Relaxed structures: Pm-3m LaZn(111) on P63mc AlN(0001)B

4 cells of LaZn(111) on 12 of AlN(0001)B, with [1-10] along [10-10]; the film is strained by +1.7% and +1.7% in the plane and −1.2% along its normal. The learned potential PET-MAD placed the film on the substrate, for up to three pairs of terminations. DFT then relaxed up to 6 Å on each side of the interface, with the rest of the substrate held and the rest of the film rigid, and the same atoms of each slab alone.

The interface (108 Al, 24 La, 108 N and 24 Zn atoms), relaxed in r2SCAN+rVV10:
264
Lattice="9.3047 5.3721 0 -9.3047 5.3721 0 0 0 48" pbc="T T F"
Al 1.517 0.88 7.078
Al -3.106 3.615 7.077
Al 3.097 3.615 7.077
Al -4.628 6.249 7.076
Al 1.575 6.249 7.076
Al 7.779 6.249 7.076
Al -1.585 6.252 7.078
Al 4.618 6.252 7.078
Al -0.004 8.987 7.077
N -0.005 1.747 7.331
N 3.099 1.79 7.299
N -4.621 4.497 7.331
N -1.597 4.501 7.333
N 1.583 4.497 7.331
N 4.606 4.501 7.333
N 7.786 4.497 7.331
N -3.107 7.119 7.331
N 3.096 7.119 7.331
N -0.003 7.162 7.299
N 6.2 7.162 7.299
N 1.505 9.873 7.333
Al -0.001 1.835 9.187
Al -7.715 4.454 9.187
Al -4.691 4.454 9.187
Al -1.511 4.454 9.187
Al 1.512 4.454 9.187
Al 4.692 4.454 9.187
Al 7.715 4.454 9.187
Al -3.102 7.207 9.187
Al 3.101 7.207 9.187
Al -3.102 1.791 9.31
Al 3.101 1.791 9.31
Al 0 7.163 9.31
N -1.552 0.895 9.801
N 1.55 0.896 9.8
N -6.202 3.58 9.847
N -3.102 3.581 9.8
N 0.001 3.58 9.847
N 3.101 3.581 9.8
N -4.653 6.267 9.801
N -1.551 6.268 9.8
N 1.55 6.267 9.801
N 4.652 6.268 9.8
N -3.101 8.952 9.847
N -0.001 8.953 9.8
Al -1.551 0.895 11.711
Al 1.551 0.895 11.711
Al -6.203 3.581 11.711
Al -3.102 3.581 11.711
Al 0 3.581 11.711
Al 3.102 3.581 11.711
Al 6.203 3.581 11.711
Al -4.652 6.267 11.711
Al -1.551 6.267 11.711
Al 1.551 6.267 11.711
Al 4.652 6.267 11.711
Al 0 8.954 11.711
N -3.102 1.791 12.299
N 0 1.791 12.299
N 3.102 1.791 12.299
N -7.754 4.477 12.299
N -4.652 4.477 12.299
N -1.551 4.477 12.299
N 1.551 4.477 12.299
N 4.652 4.477 12.299
N 7.754 4.477 12.299
N -3.102 7.163 12.299
N 0 7.163 12.299
N 3.102 7.163 12.299
Al -3.102 1.791 14.197
Al 0 1.791 14.197
Al 3.102 1.791 14.197
Al -7.754 4.477 14.197
Al -4.652 4.477 14.197
Al -1.551 4.477 14.197
Al 1.551 4.477 14.197
Al 4.652 4.477 14.197
Al 7.754 4.477 14.197
Al -3.102 7.163 14.197
Al 0 7.163 14.197
Al 3.102 7.163 14.197
N -1.551 0.895 14.785
N 1.551 0.895 14.785
N -6.203 3.581 14.785
N -3.102 3.581 14.785
N 0 3.581 14.785
N 3.102 3.581 14.785
N 6.203 3.581 14.785
N -4.652 6.267 14.785
N -1.551 6.267 14.785
N 1.551 6.267 14.785
N 4.652 6.267 14.785
N 0 8.954 14.785
Al -1.551 0.895 16.683
Al 1.551 0.895 16.683
Al -6.203 3.581 16.683
Al -3.102 3.581 16.683
Al 0 3.581 16.683
Al 3.102 3.581 16.683
Al 6.203 3.581 16.683
Al -4.652 6.267 16.683
Al -1.551 6.267 16.683
Al 1.551 6.267 16.683
Al 4.652 6.267 16.683
Al 0 8.954 16.683
N -3.102 1.791 17.271
N 0 1.791 17.271
N 3.102 1.791 17.271
N -7.754 4.477 17.271
N -4.652 4.477 17.271
N -1.551 4.477 17.271
N 1.551 4.477 17.271
N 4.652 4.477 17.271
N 7.754 4.477 17.271
N -3.102 7.163 17.271
N 0 7.163 17.271
N 3.102 7.163 17.271
Al -3.102 1.791 19.169
Al 0 1.791 19.169
Al 3.102 1.791 19.169
Al -7.754 4.477 19.169
Al -4.652 4.477 19.169
Al -1.551 4.477 19.169
Al 1.551 4.477 19.169
Al 4.652 4.477 19.169
Al 7.754 4.477 19.169
Al -3.102 7.163 19.169
Al 0 7.163 19.169
Al 3.102 7.163 19.169
N -1.551 0.895 19.757
N 1.551 0.895 19.757
N -6.203 3.581 19.757
N -3.102 3.581 19.757
N 0 3.581 19.757
N 3.102 3.581 19.757
N 6.203 3.581 19.757
N -4.652 6.267 19.757
N -1.551 6.267 19.757
N 1.551 6.267 19.757
N 4.652 6.267 19.757
N 0 8.954 19.757
Al -1.551 0.895 21.655
Al 1.551 0.895 21.655
Al -6.203 3.581 21.655
Al -3.102 3.581 21.655
Al 0 3.581 21.655
Al 3.102 3.581 21.655
Al 6.203 3.581 21.655
Al -4.652 6.267 21.655
Al -1.551 6.267 21.655
Al 1.551 6.267 21.655
Al 4.652 6.267 21.655
Al 0 8.954 21.655
N -3.102 1.791 22.243
N 0 1.791 22.243
N 3.102 1.791 22.243
N -7.754 4.477 22.243
N -4.652 4.477 22.243
N -1.551 4.477 22.243
N 1.551 4.477 22.243
N 4.652 4.477 22.243
N 7.754 4.477 22.243
N -3.102 7.163 22.243
N 0 7.163 22.243
N 3.102 7.163 22.243
Al -3.086 1.804 24.135
Al -0.013 1.787 24.147
Al -4.656 4.494 24.126
Al -1.541 4.505 24.133
Al 1.565 4.473 24.13
Al 4.656 4.466 24.119
Al 7.734 4.497 24.149
Al -6.206 7.136 24.146
Al 3.104 7.147 24.127
Al 1.532 9.842 24.109
Al -3.093 7.157 24.173
Al 0.005 7.156 24.151
N -3.104 3.607 24.693
N 0.01 3.59 24.694
N 3.107 3.556 24.699
N 6.192 3.584 24.712
N -7.773 6.241 24.742
N 4.668 6.269 24.692
N 3.092 8.947 24.675
N -0.013 8.96 24.695
N -1.558 0.917 24.807
N -4.659 6.26 24.804
N -1.527 6.276 24.781
N 1.566 6.255 24.788
Al 3.058 8.956 26.517
Al 3.167 3.542 26.57
Al -0.014 3.635 26.558
Al 6.15 3.606 26.611
Al -3.066 3.673 26.554
Al -7.819 6.17 26.628
Al 4.708 6.213 26.557
Al -0.083 8.995 26.561
Al 1.576 6.219 26.703
Al -4.626 6.283 26.745
Al -1.514 6.267 26.735
Al 7.731 6.273 26.769
N -1.53 4.457 27.219
N 4.612 4.494 27.205
N 7.705 4.458 27.23
N 1.534 9.741 27.248
N 2.983 1.752 27.298
N -3.173 1.919 27.283
N 0.042 1.883 27.295
N -4.713 4.393 27.277
N 1.614 4.369 27.27
N -3.064 7.2 27.262
N 3.204 7.178 27.255
N 0.089 7.263 27.312
Al -4.677 2.725 28.447
Al 1.534 2.689 28.53
Al 1.257 8.274 28.719
La -1.936 8.259 29.325
La -1.552 2.968 29.387
La 3.277 5.289 29.42
La -6.114 5.499 29.519
Zn -9.207 5.365 30.651
Zn 0.074 5.617 30.696
Zn -4.544 2.787 30.903
Zn 4.555 2.758 30.933
La 1.475 2.786 31.752
La 1.555 8.175 31.788
La -2.98 5.492 31.935
La 6.245 5.497 31.94
Zn -1.507 8.183 32.737
Zn -1.613 2.789 32.787
Zn 3.127 5.447 32.775
Zn -6.128 5.548 32.815
La 0.018 0.135 33.915
La -4.662 2.808 33.989
La 4.696 2.803 34.004
La 0 5.469 33.96
Zn 1.562 2.807 34.997
Zn -3.09 5.493 34.997
Zn 6.215 5.493 34.997
Zn 1.562 8.179 34.997
La -1.539 2.807 36.063
La -6.191 5.493 36.063
La 3.113 5.493 36.063
La -1.539 8.179 36.063
Zn 0.011 0.121 37.158
Zn -4.641 2.807 37.158
Zn 4.663 2.807 37.158
Zn 0.011 5.493 37.158
La 1.56 2.802 38.094
La -3.093 5.488 38.094
La 6.212 5.488 38.094
La 1.56 8.174 38.094
Zn -1.535 2.802 39.34
Zn -6.187 5.488 39.34
Zn 3.118 5.488 39.34
Zn -1.535 8.174 39.34
La 0.012 0.11 40.349
La -4.64 2.796 40.349
La 4.665 2.796 40.349
La 0.012 5.482 40.349
Zn 1.563 2.796 40.986
Zn -3.09 5.482 40.986
Zn 6.215 5.482 40.986
Zn 1.563 8.168 40.986

The strained slab of Pm-3m LaZn(111) alone (24 La and 24 Zn atoms), relaxed in r2SCAN+rVV10:
48
Lattice="9.3047 5.3721 0 -9.3047 5.3721 0 0 0 25.6" pbc="T T F"
La -1.597 2.765 7.174
La -6.249 5.452 7.174
La 3.056 5.451 7.174
La -1.597 8.137 7.174
Zn -0.045 0.08 8.017
Zn -4.697 2.765 8.017
Zn 4.607 2.765 8.017
Zn -0.045 5.452 8.017
La 1.564 2.767 9.197
La -3.089 5.453 9.197
La 6.216 5.453 9.197
La 1.564 8.139 9.197
Zn -1.522 2.767 10.225
Zn -6.174 5.453 10.225
Zn 3.13 5.453 10.225
Zn -1.522 8.139 10.225
La 0.021 0.081 11.233
La -4.632 2.767 11.233
La 4.673 2.767 11.233
La 0.021 5.453 11.233
Zn 1.565 2.767 12.331
Zn -3.087 5.453 12.331
Zn 6.218 5.453 12.331
Zn 1.566 8.139 12.331
La -1.536 2.767 13.397
La -6.189 5.453 13.397
La 3.116 5.453 13.397
La -1.536 8.139 13.397
Zn 0.014 0.082 14.493
Zn -4.638 2.768 14.493
Zn 4.666 2.768 14.493
Zn 0.014 5.454 14.493
La 1.563 2.762 15.429
La -3.09 5.448 15.429
La 6.215 5.448 15.429
La 1.563 8.134 15.429
Zn -1.532 2.763 16.675
Zn -6.184 5.449 16.675
Zn 3.121 5.449 16.675
Zn -1.532 8.135 16.675
La 0.015 0.07 17.684
La -4.637 2.756 17.684
La 4.668 2.756 17.684
La 0.015 5.442 17.684
Zn 1.566 2.757 18.32
Zn -3.087 5.443 18.32
Zn 6.218 5.443 18.32
Zn 1.566 8.129 18.32

The interface (108 Al, 24 La, 108 N and 24 Zn atoms), relaxed in r2SCAN+rVV10:
264
Lattice="9.3047 5.3721 0 -9.3047 5.3721 0 0 0 48" pbc="T T F"
N -3.103 5.369 6.736
N 3.1 5.369 6.736
N -0.001 10.741 6.736
Al -1.364 0.787 7.818
Al 1.361 0.788 7.819
Al -3.104 3.798 7.82
Al 3.099 3.798 7.82
Al -4.465 6.159 7.818
Al -1.74 6.16 7.819
Al 1.738 6.159 7.818
Al 4.463 6.16 7.819
Al -0.002 9.17 7.82
N 3.099 1.789 8.183
N -0.003 7.161 8.183
N 6.2 7.161 8.183
Al -6.206 3.582 8.445
Al -0.003 3.582 8.445
Al 6.2 3.582 8.445
N -0.003 1.818 8.652
N -4.678 4.463 8.653
N -1.531 4.463 8.655
N 1.525 4.463 8.653
N 4.672 4.463 8.655
N 7.728 4.463 8.653
N -3.105 7.19 8.652
N 3.099 7.19 8.652
N 1.571 9.835 8.655
Al -3.104 1.791 10.295
Al 3.1 1.791 10.295
Al -0.002 7.163 10.295
Al -0.001 1.767 10.519
Al -7.776 4.489 10.521
Al -4.632 4.49 10.52
Al -1.573 4.489 10.521
Al 1.572 4.49 10.52
Al 4.63 4.489 10.521
Al 7.775 4.49 10.52
Al -3.103 7.139 10.519
Al 3.1 7.139 10.519
N -1.579 0.911 11.044
N 1.576 0.911 11.044
N -3.103 3.551 11.044
N 3.1 3.551 11.044
N -4.681 6.283 11.044
N -1.526 6.283 11.044
N 1.523 6.283 11.044
N 4.677 6.283 11.044
N -0.001 8.923 11.044
N -6.204 3.581 11.062
N -0.001 3.581 11.062
N 6.202 3.581 11.062
Al -1.551 0.895 12.947
Al 1.551 0.895 12.947
Al -6.203 3.581 12.947
Al -3.102 3.581 12.947
Al 0 3.581 12.947
Al 3.102 3.581 12.947
Al 6.203 3.581 12.947
Al -4.652 6.267 12.947
Al -1.551 6.267 12.947
Al 1.551 6.267 12.947
Al 4.652 6.267 12.947
Al 0 8.954 12.947
N -3.102 1.791 13.536
N 0 1.791 13.536
N 3.102 1.791 13.536
N -7.754 4.477 13.536
N -4.652 4.477 13.536
N -1.551 4.477 13.536
N 1.551 4.477 13.536
N 4.652 4.477 13.536
N 7.754 4.477 13.536
N -3.102 7.163 13.536
N 0 7.163 13.536
N 3.102 7.163 13.536
Al -3.102 1.791 15.433
Al 0 1.791 15.433
Al 3.102 1.791 15.433
Al -7.754 4.477 15.433
Al -4.652 4.477 15.433
Al -1.551 4.477 15.433
Al 1.551 4.477 15.433
Al 4.652 4.477 15.433
Al 7.754 4.477 15.433
Al -3.102 7.163 15.433
Al 0 7.163 15.433
Al 3.102 7.163 15.433
N -1.551 0.895 16.021
N 1.551 0.895 16.021
N -6.203 3.581 16.021
N -3.102 3.581 16.021
N 0 3.581 16.021
N 3.102 3.581 16.021
N 6.203 3.581 16.021
N -4.652 6.267 16.021
N -1.551 6.267 16.021
N 1.551 6.267 16.021
N 4.652 6.267 16.021
N 0 8.954 16.021
Al -1.551 0.895 17.919
Al 1.551 0.895 17.919
Al -6.203 3.581 17.919
Al -3.102 3.581 17.919
Al 0 3.581 17.919
Al 3.102 3.581 17.919
Al 6.203 3.581 17.919
Al -4.652 6.267 17.919
Al -1.551 6.267 17.919
Al 1.551 6.267 17.919
Al 4.652 6.267 17.919
Al 0 8.954 17.919
N -3.102 1.791 18.507
N 0 1.791 18.507
N 3.102 1.791 18.507
N -7.754 4.477 18.507
N -4.652 4.477 18.507
N -1.551 4.477 18.507
N 1.551 4.477 18.507
N 4.652 4.477 18.507
N 7.754 4.477 18.507
N -3.102 7.163 18.507
N 0 7.163 18.507
N 3.102 7.163 18.507
Al -3.102 1.791 20.405
Al 0 1.791 20.405
Al 3.102 1.791 20.405
Al -7.754 4.477 20.405
Al -4.652 4.477 20.405
Al -1.551 4.477 20.405
Al 1.551 4.477 20.405
Al 4.652 4.477 20.405
Al 7.754 4.477 20.405
Al -3.102 7.163 20.405
Al 0 7.163 20.405
Al 3.102 7.163 20.405
N -1.551 0.895 20.993
N 1.551 0.895 20.993
N -6.203 3.581 20.993
N -3.102 3.581 20.993
N 0 3.581 20.993
N 3.102 3.581 20.993
N 6.203 3.581 20.993
N -4.652 6.267 20.993
N -1.551 6.267 20.993
N 1.551 6.267 20.993
N 4.652 6.267 20.993
N 0 8.954 20.993
Al -1.551 0.895 22.891
Al 1.551 0.895 22.891
Al -6.203 3.581 22.891
Al -3.102 3.581 22.891
Al 0 3.581 22.891
Al 3.102 3.581 22.891
Al 6.203 3.581 22.891
Al -4.652 6.267 22.891
Al -1.551 6.267 22.891
Al 1.551 6.267 22.891
Al 4.652 6.267 22.891
Al 0 8.954 22.891
N -3.097 1.795 23.463
N -0.003 1.794 23.461
N 3.107 1.793 23.49
N -4.657 4.479 23.488
N -1.549 4.477 23.473
N 1.555 4.478 23.485
N 4.653 4.472 23.49
N -3.102 7.163 23.503
N 0.003 7.165 23.491
N 3.097 7.166 23.487
N -1.55 9.845 23.485
N 1.551 9.842 23.489
Al -3.095 1.8 25.345
Al 0.001 1.795 25.341
Al -4.66 4.487 25.386
Al -1.543 4.491 25.36
Al 1.568 4.478 25.38
Al 4.654 4.472 25.395
Al -6.19 7.164 25.394
Al -3.094 7.164 25.415
Al 0.005 7.171 25.389
Al 3.104 7.169 25.386
Al -1.55 9.841 25.38
Al 1.557 9.843 25.39
N -1.547 0.893 25.926
N 1.541 0.901 25.891
N -3.101 3.595 25.933
N 0.011 3.587 25.933
N 4.668 6.279 25.896
N -6.19 3.582 26.011
N 3.098 3.581 26.007
N 6.213 3.592 26.007
N -4.644 6.258 26.016
N -1.53 6.266 25.956
N 1.551 6.261 25.988
N -0.003 8.964 26.004
Al 1.503 0.925 27.748
Al -1.546 0.928 27.811
Al -3.071 3.582 27.816
Al -0.01 3.576 27.817
Al -1.507 6.23 27.841
Al 4.712 6.309 27.756
Al 3.145 3.522 27.941
Al 6.147 3.595 27.929
Al 1.555 6.293 27.892
Al 3.07 8.899 27.942
Al 0.042 8.986 27.924
Al -4.636 6.311 27.95
N -3.074 1.817 28.408
N -0.011 1.806 28.418
N -7.723 4.542 28.44
N -1.537 4.452 28.442
N 4.626 4.551 28.422
N -6.254 7.093 28.429
N 3.14 7.097 28.44
N -3.04 7.167 28.428
N 0.002 7.193 28.485
Zn 7.482 4.792 30.085
Zn 1.441 3.86 30.205
Zn -4.22 4.548 30.186
Zn 0.826 7.645 30.393
La -1.554 2.691 30.47
La 3.832 5.73 30.514
La -6.984 5.804 30.533
La -2.195 7.191 30.702
Zn 0.379 5.484 31.915
Zn -0.265 9.855 31.978
Zn 4.411 2.77 32.102
Zn -4.553 2.886 32.051
La 1.43 2.771 33.084
La -3.131 5.389 33.074
La 6.262 5.399 33.051
La 1.777 7.967 33.185
Zn 3.156 5.213 33.917
Zn -1.441 8.113 33.917
Zn -6.185 5.425 34.019
Zn -1.615 2.726 34.126
La 0.023 5.354 35.185
La -4.63 8.04 35.185
La 4.675 8.04 35.185
La 0.023 10.726 35.185
Zn 1.574 2.668 36.251
Zn -3.079 5.354 36.251
Zn 6.226 5.354 36.251
Zn 1.574 8.04 36.251
La -1.527 2.663 37.325
La -6.18 5.349 37.325
La 3.125 5.349 37.325
La -1.527 8.035 37.325
Zn 0.026 5.351 38.319
Zn -4.626 8.037 38.319
Zn 4.679 8.037 38.319
Zn 0.026 10.723 38.319
La 1.574 2.655 39.387
La -3.078 5.341 39.387
La 6.227 5.341 39.387
La 1.574 8.027 39.387
Zn -1.523 2.649 40.519
Zn -6.175 5.335 40.519
Zn 3.129 5.335 40.519
Zn -1.523 8.022 40.519
La 0.031 5.327 41.305
La -4.622 8.013 41.305
La 4.683 8.013 41.305
La 0.031 10.699 41.305

The strained slab of Pm-3m LaZn(111) alone (24 La and 24 Zn atoms), relaxed in r2SCAN+rVV10:
48
Lattice="9.3047 5.3721 0 -9.3047 5.3721 0 0 0 25.6" pbc="T T F"
Zn 1.563 2.672 7.226
Zn -3.089 5.358 7.226
Zn 6.216 5.358 7.226
Zn 1.563 8.044 7.226
La -1.551 2.673 7.896
La -6.203 5.359 7.896
La 3.101 5.359 7.896
La -1.551 8.045 7.896
Zn 0.014 5.359 8.878
Zn -4.638 8.045 8.878
Zn 4.667 8.045 8.878
Zn 0.014 10.731 8.878
La 1.576 2.673 10.153
La -3.076 5.359 10.153
La 6.228 5.359 10.153
La 1.576 8.045 10.153
Zn -1.524 2.673 11.049
Zn -6.176 5.359 11.049
Zn 3.129 5.359 11.049
Zn -1.524 8.045 11.049
La -4.625 2.673 12.19
La -9.278 5.359 12.19
La 0.027 5.359 12.19
La -4.625 8.045 12.19
Zn 1.578 2.673 13.256
Zn -3.074 5.359 13.256
Zn 6.23 5.359 13.256
Zn 1.578 8.046 13.256
La -1.523 2.669 14.331
La -6.175 5.355 14.331
La 3.129 5.355 14.331
La -1.523 8.041 14.331
Zn -4.622 2.67 15.324
Zn -9.274 5.356 15.324
Zn 0.03 5.356 15.324
Zn -4.622 8.042 15.324
La 1.579 2.66 16.392
La -3.074 5.346 16.392
La 6.231 5.346 16.392
La 1.579 8.032 16.392
Zn -1.519 2.655 17.524
Zn -6.171 5.341 17.524
Zn 3.134 5.341 17.524
Zn -1.519 8.027 17.524
La 0.035 5.333 18.31
La -4.618 8.019 18.31
La 4.687 8.019 18.31
La 0.035 10.705 18.31

The interface (108 Al, 24 La, 108 N and 24 Zn atoms), relaxed in r2SCAN+rVV10:
264
Lattice="9.3047 5.3721 0 -9.3047 5.3721 0 0 0 48" pbc="T T F"
Al 1.517 0.88 7.373
Al -3.106 3.615 7.372
Al 3.097 3.615 7.372
Al -4.628 6.249 7.372
Al 1.575 6.249 7.372
Al 7.779 6.249 7.372
Al -1.585 6.252 7.373
Al 4.618 6.252 7.373
Al -0.004 8.987 7.372
N -0.005 1.747 7.626
N 3.099 1.79 7.594
N -4.621 4.497 7.627
N -1.597 4.501 7.628
N 1.583 4.497 7.627
N 4.606 4.501 7.628
N 7.786 4.497 7.627
N -3.107 7.119 7.626
N 3.096 7.119 7.626
N -0.003 7.162 7.594
N 6.2 7.162 7.594
N 1.505 9.873 7.628
Al -0.001 1.835 9.483
Al -7.715 4.454 9.483
Al -4.691 4.454 9.482
Al -1.511 4.454 9.483
Al 1.512 4.454 9.482
Al 4.692 4.454 9.483
Al 7.715 4.454 9.482
Al -3.102 7.207 9.483
Al 3.101 7.207 9.483
Al -3.102 1.791 9.605
Al 3.101 1.791 9.605
Al 0 7.163 9.605
N -1.552 0.895 10.096
N 1.55 0.896 10.095
N -6.202 3.58 10.143
N -3.102 3.581 10.096
N 0.001 3.58 10.143
N 3.101 3.581 10.096
N -4.653 6.267 10.096
N -1.551 6.268 10.095
N 1.55 6.267 10.096
N 4.652 6.268 10.095
N -3.101 8.952 10.143
N -0.001 8.953 10.096
Al -1.551 0.895 12.006
Al 1.551 0.895 12.006
Al -6.203 3.581 12.006
Al -3.102 3.581 12.006
Al 0 3.581 12.006
Al 3.102 3.581 12.006
Al 6.203 3.581 12.006
Al -4.652 6.267 12.006
Al -1.551 6.267 12.006
Al 1.551 6.267 12.006
Al 4.652 6.267 12.006
Al 0 8.954 12.006
N -3.102 1.791 12.595
N 0 1.791 12.595
N 3.102 1.791 12.595
N -7.754 4.477 12.595
N -4.652 4.477 12.595
N -1.551 4.477 12.595
N 1.551 4.477 12.595
N 4.652 4.477 12.595
N 7.754 4.477 12.595
N -3.102 7.163 12.595
N 0 7.163 12.595
N 3.102 7.163 12.595
Al -3.102 1.791 14.492
Al 0 1.791 14.492
Al 3.102 1.791 14.492
Al -7.754 4.477 14.492
Al -4.652 4.477 14.492
Al -1.551 4.477 14.492
Al 1.551 4.477 14.492
Al 4.652 4.477 14.492
Al 7.754 4.477 14.492
Al -3.102 7.163 14.492
Al 0 7.163 14.492
Al 3.102 7.163 14.492
N -1.551 0.895 15.081
N 1.551 0.895 15.081
N -6.203 3.581 15.081
N -3.102 3.581 15.081
N 0 3.581 15.081
N 3.102 3.581 15.081
N 6.203 3.581 15.081
N -4.652 6.267 15.081
N -1.551 6.267 15.081
N 1.551 6.267 15.081
N 4.652 6.267 15.081
N 0 8.954 15.081
Al -1.551 0.895 16.978
Al 1.551 0.895 16.978
Al -6.203 3.581 16.978
Al -3.102 3.581 16.978
Al 0 3.581 16.978
Al 3.102 3.581 16.978
Al 6.203 3.581 16.978
Al -4.652 6.267 16.978
Al -1.551 6.267 16.978
Al 1.551 6.267 16.978
Al 4.652 6.267 16.978
Al 0 8.954 16.978
N -3.102 1.791 17.567
N 0 1.791 17.567
N 3.102 1.791 17.567
N -7.754 4.477 17.567
N -4.652 4.477 17.567
N -1.551 4.477 17.567
N 1.551 4.477 17.567
N 4.652 4.477 17.567
N 7.754 4.477 17.567
N -3.102 7.163 17.567
N 0 7.163 17.567
N 3.102 7.163 17.567
Al -3.102 1.791 19.464
Al 0 1.791 19.464
Al 3.102 1.791 19.464
Al -7.754 4.477 19.464
Al -4.652 4.477 19.464
Al -1.551 4.477 19.464
Al 1.551 4.477 19.464
Al 4.652 4.477 19.464
Al 7.754 4.477 19.464
Al -3.102 7.163 19.464
Al 0 7.163 19.464
Al 3.102 7.163 19.464
N -1.551 0.895 20.053
N 1.551 0.895 20.053
N -6.203 3.581 20.053
N -3.102 3.581 20.053
N 0 3.581 20.053
N 3.102 3.581 20.053
N 6.203 3.581 20.053
N -4.652 6.267 20.053
N -1.551 6.267 20.053
N 1.551 6.267 20.053
N 4.652 6.267 20.053
N 0 8.954 20.053
Al -1.551 0.895 21.95
Al 1.551 0.895 21.95
Al -6.203 3.581 21.95
Al -3.102 3.581 21.95
Al 0 3.581 21.95
Al 3.102 3.581 21.95
Al 6.203 3.581 21.95
Al -4.652 6.267 21.95
Al -1.551 6.267 21.95
Al 1.551 6.267 21.95
Al 4.652 6.267 21.95
Al 0 8.954 21.95
N -3.102 1.791 22.538
N 0 1.791 22.538
N 3.102 1.791 22.538
N -7.754 4.477 22.538
N -4.652 4.477 22.538
N -1.551 4.477 22.538
N 1.551 4.477 22.538
N 4.652 4.477 22.538
N 7.754 4.477 22.538
N -3.102 7.163 22.538
N 0 7.163 22.538
N 3.102 7.163 22.538
Al -0.017 1.791 24.416
Al 3.099 1.81 24.44
Al -7.745 4.491 24.416
Al -4.657 4.493 24.419
Al -1.564 4.465 24.419
Al 1.56 4.481 24.449
Al -3.085 7.158 24.419
Al 0.018 7.155 24.44
Al 6.187 7.15 24.442
Al -1.543 9.834 24.417
Al 4.644 4.482 24.45
Al 3.102 7.152 24.45
N 1.532 0.912 25.02
N -6.197 3.592 24.99
N -3.128 3.579 25.03
N -0.012 3.581 24.987
N -1.537 6.246 25.03
N 7.75 6.243 25.022
N -4.641 6.291 25.03
N -3.095 8.943 24.992
N 0.024 8.962 25.02
N 3.104 3.578 25.071
N 1.547 6.267 25.07
N 4.654 6.27 25.075
Al 1.47 0.958 26.897
Al -3.199 3.593 26.91
Al 0.025 3.606 26.853
Al 6.173 3.59 26.859
Al -1.513 6.178 26.911
Al 7.742 6.169 26.9
Al -4.594 6.345 26.911
Al 3.11 8.92 26.857
Al 0.094 8.993 26.896
Al 3.109 3.608 27.012
Al 1.568 6.245 27.011
Al 4.623 6.26 27.02
N -0.099 1.844 27.533
N -1.601 4.371 27.547
N 1.514 4.44 27.535
N -7.66 4.539 27.533
N 4.703 4.458 27.545
N -4.719 4.572 27.548
N 3.085 7.212 27.539
N -1.543 9.738 27.537
N -3.021 1.795 27.583
N -6.24 7.092 27.581
N -2.985 7.172 27.552
N -0.042 7.231 27.578
Al -1.528 2.686 28.81
Al -6.228 5.362 28.815
Al -1.535 8.081 28.815
Zn 4.741 2.836 29.553
Zn 0.035 5.227 29.579
Zn 4.529 8.107 29.575
Zn 0.035 10.718 29.675
La 1.652 2.732 29.918
La 6.125 5.46 29.93
La 1.556 7.918 29.918
La -3.109 5.397 29.988
Zn -1.477 2.707 31.335
Zn -6.219 5.291 31.339
Zn 3.107 5.362 31.337
Zn -1.573 8.135 31.342
La -0.003 0.028 32.541
La 4.606 2.691 32.482
La 0.039 5.398 32.5
La 4.675 8.011 32.492
Zn 1.549 2.728 33.339
Zn 6.184 5.337 33.326
Zn -3.093 5.373 33.334
Zn 1.583 8.061 33.319
La -1.545 2.688 34.553
La -6.198 5.375 34.553
La 3.107 5.375 34.553
La -1.545 8.061 34.553
Zn 0.005 0.003 35.619
Zn -4.647 2.688 35.619
Zn 4.658 2.689 35.619
Zn 0.005 5.375 35.619
La 1.557 2.684 36.693
La -3.096 5.37 36.693
La 6.209 5.37 36.693
La 1.557 8.056 36.693
Zn -1.542 2.685 37.687
Zn -6.194 5.372 37.687
Zn 3.11 5.372 37.687
Zn -1.542 8.057 37.687
La 0.006 5.362 38.755
La -4.646 8.048 38.755
La 4.658 8.048 38.755
La 0.006 10.734 38.755
Zn 1.561 2.67 39.887
Zn -3.091 5.356 39.887
Zn 6.213 5.356 39.887
Zn 1.561 8.042 39.887
La -1.538 2.662 40.673
La -6.19 5.348 40.673
La 3.115 5.348 40.673
La -1.538 8.034 40.673
